Relaxed structures from a DFT study of S at the Σ3 (112)[1-10] symmetric tilt grain boundary in fcc Ir

They can include metastable forms and reference structures, such as a clean host or a free molecule. Learned potentials proposed many of the starting structures, and made any amorphous part.

A periodic cell (127 Ir and 1 S atoms), relaxed in r2SCAN with the first 16 atoms held:
128
Lattice="5.4376 6.6597 0 -5.4376 6.6597 0 0 0 25.5687" pbc="T T T"
Ir -0.68 1.606 0.54
Ir -3.399 8.266 0.54
Ir -0.68 8.266 0.54
Ir 2.039 8.266 0.54
Ir -4.758 6.097 1.374
Ir -2.039 6.097 1.374
Ir 0.68 6.098 1.374
Ir 3.399 6.097 1.374
Ir -2.039 2.767 24.195
Ir 0.68 2.768 24.195
Ir -2.039 9.427 24.195
Ir 0.68 9.427 24.195
Ir -3.399 4.936 25.029
Ir -0.68 4.936 25.029
Ir 2.039 4.936 25.029
Ir -0.68 11.596 25.029
Ir -0.679 3.859 2.009
Ir 2.04 3.86 2.008
Ir -0.681 10.521 2.009
Ir 2.038 10.519 2.011
Ir 0.68 1.662 2.839
Ir -2.038 8.322 2.84
Ir 0.683 8.321 2.839
Ir 3.4 8.323 2.84
Ir -3.399 6.093 3.693
Ir -0.681 6.094 3.694
Ir 2.039 6.096 3.695
Ir 4.755 6.096 3.696
Ir -2.04 3.875 4.39
Ir 0.679 3.879 4.388
Ir -2.04 10.537 4.388
Ir 0.678 10.538 4.388
Ir -0.675 1.666 5.219
Ir -3.397 8.326 5.21
Ir -0.684 8.326 5.21
Ir 2.031 8.325 5.219
Ir -4.761 6.11 6.026
Ir -2.041 6.115 6.03
Ir 0.679 6.11 6.027
Ir 3.397 6.11 6.032
Ir -0.683 3.881 6.738
Ir 2.039 3.877 6.744
Ir -0.683 10.536 6.744
Ir 2.04 10.541 6.738
Ir 0.669 1.662 7.551
Ir -2.042 8.328 7.562
Ir 0.685 8.322 7.553
Ir 3.396 8.326 7.552
Ir -3.399 6.114 8.375
Ir -0.685 6.115 8.375
Ir 2.037 6.114 8.379
Ir 4.755 6.114 8.379
Ir -2.041 3.902 9.079
Ir 0.68 3.895 9.073
Ir -2.042 10.546 9.107
Ir 0.675 10.555 9.072
Ir -0.691 1.679 9.925
Ir -3.438 8.338 9.909
Ir -0.648 8.338 9.91
Ir 2.042 8.338 9.924
Ir -4.761 6.14 10.763
Ir 0.677 6.14 10.763
Ir 3.396 6.128 10.765
Ir -2.043 6.155 10.762
Ir -0.672 3.896 11.397
Ir 2.036 3.896 11.402
Ir -0.682 10.555 11.401
Ir 2.026 10.555 11.396
Ir 0.61 1.747 12.228
Ir 0.745 8.407 12.228
Ir 3.396 8.383 12.247
S -2.045 7.762 12.372
Ir -2.044 5.011 13.332
Ir 0.686 5.043 13.322
Ir 3.395 5.013 13.326
Ir 0.665 11.703 13.322
Ir -3.411 7.243 14.139
Ir -0.674 7.244 14.138
Ir 2.026 7.212 14.162
Ir 4.763 7.212 14.162
Ir -2.042 2.8 14.802
Ir 0.684 2.796 14.786
Ir 0.67 9.456 14.786
Ir -2.042 9.483 14.915
Ir -3.403 4.997 15.638
Ir -0.684 4.997 15.638
Ir 2.03 5.002 15.636
Ir -0.677 11.662 15.636
Ir -4.767 7.227 16.492
Ir -2.041 7.239 16.482
Ir 0.684 7.228 16.492
Ir 3.396 7.23 16.48
Ir -0.683 2.788 17.185
Ir 2.03 2.784 17.205
Ir -0.675 9.443 17.206
Ir 2.038 9.448 17.186
Ir -2.041 4.997 18.006
Ir 0.676 4.997 18.011
Ir 3.397 5 18.011
Ir 0.68 11.657 18.011
Ir -3.4 7.208 18.821
Ir -0.683 7.208 18.821
Ir 2.04 7.211 18.827
Ir 4.753 7.21 18.827
Ir -2.04 2.784 19.541
Ir 0.676 2.784 19.54
Ir -2.041 9.446 19.544
Ir 0.68 9.444 19.54
Ir -3.401 4.997 20.355
Ir -0.681 4.997 20.355
Ir 2.037 4.997 20.361
Ir -0.682 11.656 20.361
Ir -4.758 7.209 21.174
Ir -2.04 7.208 21.178
Ir 0.677 7.21 21.174
Ir 3.397 7.209 21.172
Ir -0.683 2.764 21.878
Ir 2.037 2.765 21.874
Ir -0.68 9.424 21.875
Ir 2.04 9.424 21.877
Ir -2.039 4.995 22.728
Ir 0.68 4.994 22.73
Ir 3.399 4.995 22.73
Ir 0.681 11.653 22.73
Ir -3.4 7.191 23.559
Ir -0.68 7.191 23.56
Ir 2.038 7.191 23.561
Ir 4.758 7.191 23.56

A periodic cell (127 Ir and 1 S atoms), relaxed in r2SCAN with the first 16 atoms held:
128
Lattice="5.4376 6.6597 0 -5.4376 6.6597 0 0 0 25.5687" pbc="T T T"
Ir -0.68 1.606 0.54
Ir -3.399 8.266 0.54
Ir -0.68 8.266 0.54
Ir 2.039 8.266 0.54
Ir -4.758 6.097 1.374
Ir -2.039 6.097 1.374
Ir 0.68 6.098 1.374
Ir 3.399 6.097 1.374
Ir -2.039 2.767 24.195
Ir 0.68 2.768 24.195
Ir -2.039 9.427 24.195
Ir 0.68 9.427 24.195
Ir -3.399 4.936 25.029
Ir -0.68 4.936 25.029
Ir 2.039 4.936 25.029
Ir -0.68 11.596 25.029
Ir -0.68 3.863 2.01
Ir 2.039 3.862 2.006
Ir -0.677 10.522 2.006
Ir 2.042 10.522 2.005
Ir 0.683 1.667 2.838
Ir -2.036 8.323 2.835
Ir 0.684 8.327 2.838
Ir 3.402 8.321 2.838
Ir -3.398 6.099 3.706
Ir -0.674 6.099 3.704
Ir 2.043 6.1 3.691
Ir 4.758 6.099 3.694
Ir -2.037 3.879 4.39
Ir 0.682 3.883 4.387
Ir -2.037 10.543 4.389
Ir 0.68 10.541 4.386
Ir -0.677 1.674 5.215
Ir -3.396 8.337 5.209
Ir -0.68 8.336 5.208
Ir 2.041 8.333 5.213
Ir -4.747 6.122 6.018
Ir -2.035 6.128 6.037
Ir 0.675 6.122 6.019
Ir 3.403 6.125 6.033
Ir -0.672 3.889 6.744
Ir 2.048 3.89 6.735
Ir 2.041 10.548 6.739
Ir -0.682 10.55 6.737
Ir 0.681 1.676 7.566
Ir -2.033 8.325 7.564
Ir 0.683 8.337 7.561
Ir 3.403 8.325 7.577
Ir -3.397 6.125 8.373
Ir -0.658 6.129 8.389
Ir 2.051 6.11 8.361
Ir 4.755 6.117 8.38
Ir -2.032 3.915 9.076
Ir 0.706 3.923 9.078
Ir -2.036 10.566 9.072
Ir 0.66 10.598 9.078
Ir -0.663 1.7 9.906
Ir -3.398 8.322 9.927
Ir -0.68 8.341 9.936
Ir 2.015 8.404 9.894
Ir -4.759 6.145 10.75
Ir -2.024 6.142 10.77
Ir 0.789 6.163 10.811
Ir 2.023 3.837 11.401
Ir -0.68 3.913 11.395
Ir -0.679 10.556 11.391
Ir 2.035 10.591 11.394
S 3.089 6.303 11.463
Ir 0.661 1.719 12.234
Ir -2.043 8.389 12.236
Ir 0.659 8.44 12.253
Ir 3.379 8.448 12.252
Ir -2.046 5.044 13.328
Ir 0.662 5.021 13.336
Ir 0.659 11.706 13.314
Ir 3.371 5.018 13.357
Ir -3.408 7.213 14.154
Ir -0.69 7.212 14.156
Ir 2.01 7.228 14.177
Ir 4.752 7.218 14.164
Ir -2.049 2.79 14.806
Ir 0.672 2.783 14.8
Ir -2.049 9.436 14.813
Ir 0.667 9.457 14.799
Ir -3.411 4.99 15.629
Ir -0.691 4.988 15.634
Ir -0.691 11.645 15.639
Ir 2.022 4.98 15.655
Ir -4.766 7.213 16.485
Ir -2.046 7.208 16.485
Ir 0.673 7.215 16.487
Ir 3.392 7.216 16.486
Ir -0.687 2.772 17.188
Ir 2.033 2.769 17.19
Ir -0.688 9.432 17.187
Ir 2.031 9.435 17.186
Ir -2.046 4.985 18.005
Ir 0.672 4.987 18.007
Ir 3.393 4.987 18.01
Ir 0.674 11.645 18.007
Ir -3.405 7.2 18.821
Ir -0.686 7.201 18.823
Ir 2.031 7.201 18.825
Ir 4.753 7.201 18.823
Ir -2.044 2.778 19.537
Ir 0.675 2.778 19.538
Ir -2.044 9.436 19.539
Ir 0.675 9.437 19.537
Ir -3.404 4.99 20.357
Ir -0.686 4.991 20.356
Ir 2.034 4.992 20.357
Ir -0.685 11.65 20.357
Ir -4.762 7.204 21.176
Ir -2.044 7.203 21.177
Ir 0.676 7.204 21.176
Ir 3.395 7.203 21.175
Ir -0.684 2.76 21.873
Ir 2.035 2.761 21.874
Ir -0.683 9.42 21.873
Ir 2.036 9.42 21.873
Ir -2.041 4.99 22.731
Ir 0.678 4.991 22.729
Ir 3.398 4.991 22.73
Ir 0.679 11.651 22.73
Ir -3.401 7.19 23.561
Ir -0.682 7.19 23.561
Ir 2.037 7.189 23.561
Ir 4.756 7.19 23.561

A periodic cell (127 Ir and 1 S atoms), relaxed in r2SCAN with the first 16 atoms held:
128
Lattice="5.4376 6.6597 0 -5.4376 6.6597 0 0 0 25.5687" pbc="T T T"
Ir -0.68 1.606 0.54
Ir -3.399 8.266 0.54
Ir -0.68 8.266 0.54
Ir 2.039 8.266 0.54
Ir -4.758 6.097 1.374
Ir -2.039 6.097 1.374
Ir 0.68 6.098 1.374
Ir 3.399 6.097 1.374
Ir -2.039 2.767 24.195
Ir 0.68 2.768 24.195
Ir -2.039 9.427 24.195
Ir 0.68 9.427 24.195
Ir -3.399 4.936 25.029
Ir -0.68 4.936 25.029
Ir 2.039 4.936 25.029
Ir -0.68 11.596 25.029
Ir -0.68 3.86 2.011
Ir 2.038 3.86 2.014
Ir -0.681 10.521 2.007
Ir 2.039 10.52 2.014
Ir 0.68 1.662 2.841
Ir -2.038 8.321 2.839
Ir 0.682 8.32 2.839
Ir 3.401 8.322 2.842
Ir -3.402 6.093 3.696
Ir -0.681 6.089 3.692
Ir 2.039 6.093 3.696
Ir 4.756 6.087 3.697
Ir -2.047 3.875 4.403
Ir 0.685 3.875 4.404
Ir -2.04 10.532 4.391
Ir 0.677 10.532 4.392
Ir -0.681 1.663 5.215
Ir -3.401 8.321 5.212
Ir -0.681 8.323 5.216
Ir 2.037 8.32 5.212
Ir -4.76 6.109 6.034
Ir -2.04 6.11 6.025
Ir 0.677 6.111 6.025
Ir 3.396 6.109 6.034
Ir 2.034 3.877 6.742
Ir 2.041 10.536 6.741
Ir -0.682 3.884 6.757
Ir -0.681 10.531 6.754
Ir 0.676 1.658 7.562
Ir -2.039 8.323 7.564
Ir 0.674 8.324 7.563
Ir 3.397 8.318 7.562
Ir -3.398 6.111 8.38
Ir -0.682 6.096 8.374
Ir 2.033 6.111 8.38
Ir 4.755 6.079 8.384
Ir -2.043 3.885 9.081
Ir 0.678 3.885 9.081
Ir -2.046 10.536 9.092
Ir 0.682 10.538 9.092
Ir -0.685 1.665 9.93
Ir -3.376 8.34 9.938
Ir -0.684 8.311 9.925
Ir 2.006 8.34 9.938
Ir -4.714 6.116 10.753
Ir -2.04 6.13 10.772
Ir 0.675 6.131 10.771
Ir 3.348 6.118 10.752
Ir -0.684 3.897 11.421
Ir 1.95 3.854 11.407
Ir 2.12 10.514 11.408
S -0.684 11.154 11.629
Ir 0.674 1.705 12.241
Ir -2.048 8.399 12.218
Ir 0.68 8.399 12.218
Ir 3.397 8.365 12.242
Ir -2.047 5.064 13.336
Ir 0.678 5.065 13.336
Ir 3.341 5.058 13.33
Ir 0.727 11.718 13.332
Ir -0.683 7.242 14.134
Ir -3.387 7.242 14.166
Ir 2.021 7.242 14.166
Ir 4.754 7.228 14.164
Ir -2.041 2.805 14.797
Ir 0.675 2.805 14.796
Ir -2.041 9.466 14.787
Ir 0.675 9.465 14.788
Ir -0.683 5.009 15.632
Ir -0.684 11.66 15.637
Ir -3.39 5.007 15.651
Ir 2.023 5.006 15.651
Ir -4.754 7.234 16.48
Ir -2.039 7.237 16.489
Ir 0.674 7.237 16.489
Ir 3.389 7.234 16.479
Ir -0.683 2.786 17.181
Ir 2.036 2.789 17.187
Ir -0.682 9.45 17.179
Ir 2.037 9.449 17.187
Ir -2.038 5 18.01
Ir 0.675 5 18.01
Ir 3.398 5 17.999
Ir 0.676 11.66 17.999
Ir -3.401 7.212 18.824
Ir -0.682 7.213 18.827
Ir 2.036 7.211 18.824
Ir 4.755 7.212 18.819
Ir -2.039 2.786 19.537
Ir 0.677 2.786 19.536
Ir -2.041 9.448 19.535
Ir 0.679 9.448 19.535
Ir -3.401 4.999 20.356
Ir -0.681 5 20.354
Ir 2.038 4.999 20.356
Ir -0.682 11.659 20.353
Ir -4.758 7.209 21.173
Ir -2.041 7.211 21.175
Ir 0.678 7.211 21.174
Ir 3.396 7.21 21.174
Ir -0.681 2.765 21.872
Ir 2.038 2.767 21.872
Ir -0.681 9.426 21.872
Ir 2.037 9.426 21.872
Ir -2.038 4.995 22.73
Ir 0.68 4.995 22.73
Ir 3.399 4.994 22.728
Ir 0.681 11.654 22.728
Ir -3.4 7.191 23.559
Ir -0.681 7.192 23.561
Ir 2.04 7.191 23.56
Ir 4.757 7.191 23.559

A periodic cell (128 Ir and 1 S atoms), relaxed in r2SCAN with the first 16 atoms held:
129
Lattice="5.4376 6.6597 0 -5.4376 6.6597 0 0 0 25.5687" pbc="T T T"
Ir -0.68 1.606 0.54
Ir -3.399 8.266 0.54
Ir -0.68 8.266 0.54
Ir 2.039 8.266 0.54
Ir -4.758 6.097 1.374
Ir -2.039 6.097 1.374
Ir 0.68 6.098 1.374
Ir 3.399 6.097 1.374
Ir -2.039 2.767 24.195
Ir 0.68 2.768 24.195
Ir -2.039 9.427 24.195
Ir 0.68 9.427 24.195
Ir -3.399 4.936 25.029
Ir -0.68 4.936 25.029
Ir 2.039 4.936 25.029
Ir -0.68 11.596 25.029
Ir -0.68 3.857 1.996
Ir 2.038 3.857 1.995
Ir -0.681 10.516 1.995
Ir 2.04 10.517 1.995
Ir 0.682 1.662 2.83
Ir -2.037 8.32 2.829
Ir 0.681 8.32 2.829
Ir 3.401 8.319 2.829
Ir -3.4 6.087 3.675
Ir -0.676 6.084 3.673
Ir 2.034 6.084 3.673
Ir 4.756 6.087 3.675
Ir -2.039 3.869 4.376
Ir 0.679 3.868 4.375
Ir -2.042 10.529 4.376
Ir 0.68 10.528 4.36
Ir -0.68 1.656 5.192
Ir -3.401 8.316 5.192
Ir -0.683 8.311 5.192
Ir 2.04 8.311 5.192
Ir -4.759 6.102 5.996
Ir -2.038 6.096 5.987
Ir 0.678 6.09 5.998
Ir 3.394 6.096 5.988
Ir -0.686 3.865 6.729
Ir 2.041 3.865 6.727
Ir -0.674 10.52 6.706
Ir 2.03 10.52 6.705
Ir 0.678 1.656 7.54
Ir -2.036 8.306 7.527
Ir 0.677 8.295 7.521
Ir 3.39 8.305 7.527
Ir -3.394 6.083 8.31
Ir -0.69 6.098 8.337
Ir 2.044 6.097 8.337
Ir 4.749 6.083 8.311
Ir 0.678 10.497 9.037
Ir -2.046 3.863 9.051
Ir 0.677 3.878 9.058
Ir -2.036 10.523 9.05
Ir -0.689 1.648 9.882
Ir -3.399 8.309 9.883
Ir -0.691 8.314 9.91
Ir 2.04 8.313 9.909
Ir -4.76 5.98 10.543
Ir 0.677 6.148 10.642
Ir -2.061 6.121 10.719
Ir 3.415 6.12 10.719
Ir -0.786 3.933 11.363
Ir 2.139 3.934 11.362
Ir -0.667 10.536 11.416
Ir 2.019 10.535 11.415
Ir 0.675 1.117 12.209
Ir -2.041 8.326 12.23
Ir 3.394 8.325 12.23
Ir 0.677 8.356 12.242
S 0.677 3.217 12.87
Ir 0.676 5.436 13.159
Ir -2.071 5.131 13.334
Ir 3.422 5.132 13.335
Ir 0.676 11.782 13.346
Ir -0.706 7.322 14.244
Ir 2.058 7.322 14.244
Ir -3.364 7.264 14.259
Ir 4.716 7.263 14.26
Ir -2.036 2.872 14.816
Ir -2.048 9.532 14.817
Ir 0.677 9.533 14.818
Ir 0.676 2.796 15.019
Ir -3.398 5.037 15.669
Ir -0.685 5.071 15.66
Ir 2.036 5.072 15.66
Ir -0.689 11.697 15.669
Ir 0.677 7.276 16.54
Ir -4.76 7.271 16.555
Ir -2.03 7.284 16.557
Ir 3.384 7.284 16.557
Ir -0.68 9.497 17.224
Ir 2.035 9.496 17.223
Ir -0.7 2.839 17.261
Ir 2.054 2.837 17.261
Ir -2.041 5.038 18.029
Ir 0.678 5.039 18.029
Ir 3.395 5.038 18.028
Ir 0.678 11.7 18.033
Ir -3.4 7.245 18.872
Ir -0.676 7.241 18.878
Ir 2.031 7.24 18.878
Ir 4.755 7.244 18.871
Ir -2.053 2.815 19.579
Ir 0.678 2.821 19.567
Ir -2.029 9.475 19.579
Ir 0.678 9.47 19.561
Ir -3.398 5.024 20.373
Ir -0.682 5.02 20.383
Ir 2.037 5.021 20.383
Ir -0.684 11.684 20.372
Ir -4.759 7.23 21.209
Ir -2.04 7.231 21.207
Ir 0.678 7.228 21.211
Ir 3.398 7.231 21.208
Ir -0.681 2.784 21.889
Ir 2.038 2.784 21.889
Ir -0.677 9.444 21.892
Ir 2.034 9.444 21.892
Ir -2.039 5.005 22.742
Ir 0.68 5.005 22.744
Ir 3.399 5.004 22.741
Ir 0.68 11.666 22.741
Ir -3.4 7.194 23.581
Ir -0.681 7.194 23.581
Ir 2.04 7.194 23.581
Ir 4.758 7.194 23.58

A periodic cell (128 Ir and 1 S atoms), relaxed in r2SCAN with the first 16 atoms held:
129
Lattice="5.4376 6.6597 0 -5.4376 6.6597 0 0 0 25.5687" pbc="T T T"
Ir -0.68 1.606 0.54
Ir -3.399 8.266 0.54
Ir -0.68 8.266 0.54
Ir 2.039 8.266 0.54
Ir -4.758 6.097 1.374
Ir -2.039 6.097 1.374
Ir 0.68 6.098 1.374
Ir 3.399 6.097 1.374
Ir -2.039 2.767 24.195
Ir 0.68 2.768 24.195
Ir -2.039 9.427 24.195
Ir 0.68 9.427 24.195
Ir -3.399 4.936 25.029
Ir -0.68 4.936 25.029
Ir 2.039 4.936 25.029
Ir -0.68 11.596 25.029
Ir -0.68 3.862 1.999
Ir 2.038 3.861 2
Ir -0.68 10.522 1.998
Ir 2.039 10.522 1.996
Ir 0.682 1.668 2.829
Ir -2.037 8.328 2.829
Ir 0.682 8.328 2.832
Ir 3.401 8.327 2.831
Ir -3.4 6.1 3.68
Ir -0.68 6.098 3.683
Ir 2.038 6.098 3.683
Ir 4.756 6.098 3.683
Ir -2.039 3.882 4.372
Ir 0.679 3.882 4.377
Ir -2.041 10.542 4.377
Ir 0.678 10.541 4.372
Ir -0.681 1.671 5.197
Ir -3.4 8.332 5.2
Ir -0.682 8.331 5.197
Ir 2.038 8.332 5.194
Ir -4.75 6.115 5.995
Ir -2.05 6.114 5.995
Ir 0.674 6.122 6.006
Ir 3.401 6.122 6.006
Ir -0.683 3.885 6.721
Ir 2.038 3.885 6.723
Ir -0.681 10.546 6.721
Ir 2.037 10.548 6.716
Ir 0.677 1.674 7.546
Ir -2.041 8.333 7.546
Ir 0.679 8.338 7.543
Ir 3.394 8.338 7.543
Ir -3.401 6.121 8.347
Ir -0.687 6.127 8.325
Ir 2.036 6.126 8.312
Ir 4.761 6.127 8.325
Ir -2.044 3.908 9.053
Ir 0.675 3.907 9.056
Ir -2.038 10.567 9.056
Ir 0.679 10.568 9.053
Ir -0.666 1.682 9.894
Ir -3.404 8.305 9.916
Ir -0.703 8.341 9.894
Ir 2.034 8.388 9.879
Ir -4.762 6.135 10.745
Ir -2.041 6.136 10.746
Ir 0.614 6.1 10.676
Ir 3.457 6.1 10.675
Ir 2.035 3.819 11.376
Ir -0.715 3.882 11.375
Ir -0.652 10.542 11.375
Ir 2.036 10.601 11.384
Ir 0.671 1.716 12.236
Ir -2.037 8.375 12.236
S 2.036 6.472 12.341
Ir 0.647 8.466 12.28
Ir 3.424 8.464 12.278
Ir -2.045 5.043 13.336
Ir 0.677 11.702 13.337
Ir 0.612 4.961 13.352
Ir 3.459 4.961 13.353
Ir -3.402 7.224 14.166
Ir -0.704 7.224 14.197
Ir 4.776 7.225 14.197
Ir 2.036 7.351 14.336
Ir -2.019 2.828 14.839
Ir 0.685 2.779 14.835
Ir -2.05 9.438 14.837
Ir 0.654 9.487 14.838
Ir -3.402 5.01 15.654
Ir -0.683 4.995 15.667
Ir 2.036 4.978 15.71
Ir -0.683 11.655 15.668
Ir -4.759 7.221 16.515
Ir -2.042 7.22 16.515
Ir 0.661 7.22 16.544
Ir 3.412 7.221 16.544
Ir -0.679 2.784 17.221
Ir 2.038 2.773 17.219
Ir -0.684 9.443 17.221
Ir 2.037 9.453 17.217
Ir -2.044 4.993 18.028
Ir 0.674 4.995 18.033
Ir 3.401 4.995 18.034
Ir 0.68 11.654 18.029
Ir -3.401 7.205 18.847
Ir -0.69 7.211 18.858
Ir 2.037 7.209 18.855
Ir 4.764 7.211 18.859
Ir -2.041 2.785 19.557
Ir 0.68 2.783 19.56
Ir -2.042 9.442 19.561
Ir 0.679 9.445 19.557
Ir -3.4 4.995 20.38
Ir -0.684 4.996 20.375
Ir 2.037 4.997 20.374
Ir -0.68 11.656 20.375
Ir -4.756 7.207 21.2
Ir -2.043 7.207 21.2
Ir 0.677 7.209 21.195
Ir 3.399 7.209 21.195
Ir -0.681 2.764 21.885
Ir 2.038 2.765 21.887
Ir -0.681 9.423 21.885
Ir 2.038 9.421 21.884
Ir -2.039 4.993 22.741
Ir 0.68 4.995 22.737
Ir 3.399 4.995 22.738
Ir 0.68 11.653 22.741
Ir -3.4 7.189 23.578
Ir -0.681 7.19 23.573
Ir 2.038 7.191 23.572
Ir 4.757 7.19 23.574

A periodic cell (127 Ir and 1 S atoms), relaxed in r2SCAN with the first 16 atoms held:
128
Lattice="5.4376 6.6597 0 -5.4376 6.6597 0 0 0 25.5687" pbc="T T T"
Ir -0.68 1.606 0.54
Ir -3.399 8.266 0.54
Ir -0.68 8.266 0.54
Ir 2.039 8.266 0.54
Ir -4.758 6.097 1.374
Ir -2.039 6.097 1.374
Ir 0.68 6.098 1.374
Ir 3.399 6.097 1.374
Ir -2.039 2.767 24.195
Ir 0.68 2.768 24.195
Ir -2.039 9.427 24.195
Ir 0.68 9.427 24.195
Ir -3.399 4.936 25.029
Ir -0.68 4.936 25.029
Ir 2.039 4.936 25.029
Ir -0.68 11.596 25.029
Ir -0.68 3.861 2.005
Ir 2.038 3.863 2.007
Ir -0.68 10.52 2.002
Ir 2.039 10.523 2.007
Ir 0.686 1.665 2.844
Ir -2.036 8.326 2.838
Ir 0.68 8.327 2.838
Ir 3.396 8.324 2.843
Ir -3.401 6.097 3.692
Ir -0.681 6.103 3.695
Ir 2.038 6.098 3.693
Ir 4.757 6.101 3.696
Ir -2.039 3.886 4.384
Ir 0.677 3.886 4.384
Ir -2.04 10.543 4.392
Ir 0.678 10.544 4.392
Ir -0.682 1.686 5.219
Ir -3.404 8.333 5.203
Ir -0.681 8.336 5.216
Ir 2.041 8.332 5.203
Ir -4.761 6.122 6.026
Ir -2.04 6.125 6.022
Ir 0.678 6.126 6.022
Ir 3.398 6.122 6.026
Ir -0.681 3.882 6.743
Ir 2.038 3.889 6.737
Ir 2.037 10.547 6.737
Ir -0.682 10.534 6.764
Ir 0.68 1.68 7.562
Ir -2.046 8.338 7.567
Ir 0.682 8.338 7.567
Ir 3.394 8.339 7.563
Ir -0.683 6.118 8.336
Ir -3.379 6.15 8.364
Ir 4.756 6.12 8.386
Ir 2.016 6.151 8.365
Ir -2.048 3.914 9.083
Ir 0.685 3.916 9.083
Ir -2.043 10.57 9.066
Ir 0.679 10.57 9.066
Ir -3.452 8.354 9.912
Ir 2.083 8.354 9.913
Ir -0.685 1.667 9.952
S -0.685 7.965 10.578
Ir -2.072 6.101 10.745
Ir 0.705 6.101 10.744
Ir -4.755 6.137 10.773
Ir 3.391 6.135 10.772
Ir -0.683 3.885 11.412
Ir 2.07 3.885 11.395
Ir 2.001 10.544 11.394
Ir -0.683 10.582 11.371
Ir 0.681 1.734 12.251
Ir -2.095 8.425 12.3
Ir 0.729 8.424 12.3
Ir 3.39 8.393 12.252
Ir -2.045 5.043 13.322
Ir 0.678 5.043 13.322
Ir 3.395 5.039 13.334
Ir 0.674 11.698 13.333
Ir -3.416 7.201 14.179
Ir -0.683 7.215 14.173
Ir 2.05 7.201 14.179
Ir 4.755 7.209 14.156
Ir -2.04 2.791 14.803
Ir 0.675 2.791 14.803
Ir -2.043 9.447 14.815
Ir 0.678 9.446 14.815
Ir -3.402 4.983 15.634
Ir -0.684 4.989 15.627
Ir 2.033 4.983 15.634
Ir -0.684 11.645 15.634
Ir -4.762 7.215 16.487
Ir -2.043 7.214 16.491
Ir 0.679 7.214 16.492
Ir 3.398 7.215 16.486
Ir -0.682 2.772 17.186
Ir 2.037 2.773 17.19
Ir -0.682 9.43 17.195
Ir 2.037 9.432 17.19
Ir -2.041 4.985 18.004
Ir 0.678 4.985 18.004
Ir 3.397 4.986 18.006
Ir 0.677 11.646 18.006
Ir -3.403 7.199 18.825
Ir -0.682 7.199 18.825
Ir 2.04 7.2 18.825
Ir 4.755 7.199 18.825
Ir -2.04 2.778 19.539
Ir 0.677 2.777 19.539
Ir -2.042 9.436 19.54
Ir 0.679 9.436 19.54
Ir -3.4 4.99 20.357
Ir -0.682 4.99 20.356
Ir 2.036 4.99 20.357
Ir -0.682 11.65 20.356
Ir -4.758 7.203 21.178
Ir -2.04 7.203 21.177
Ir 0.679 7.203 21.176
Ir 3.396 7.203 21.178
Ir -0.681 2.76 21.875
Ir 2.037 2.76 21.874
Ir -0.681 9.42 21.873
Ir 2.039 9.42 21.874
Ir -2.039 4.991 22.729
Ir 0.68 4.992 22.729
Ir 3.4 4.991 22.73
Ir 0.68 11.65 22.729
Ir -3.4 7.189 23.561
Ir -0.68 7.189 23.562
Ir 2.038 7.189 23.562
Ir 4.757 7.189 23.562
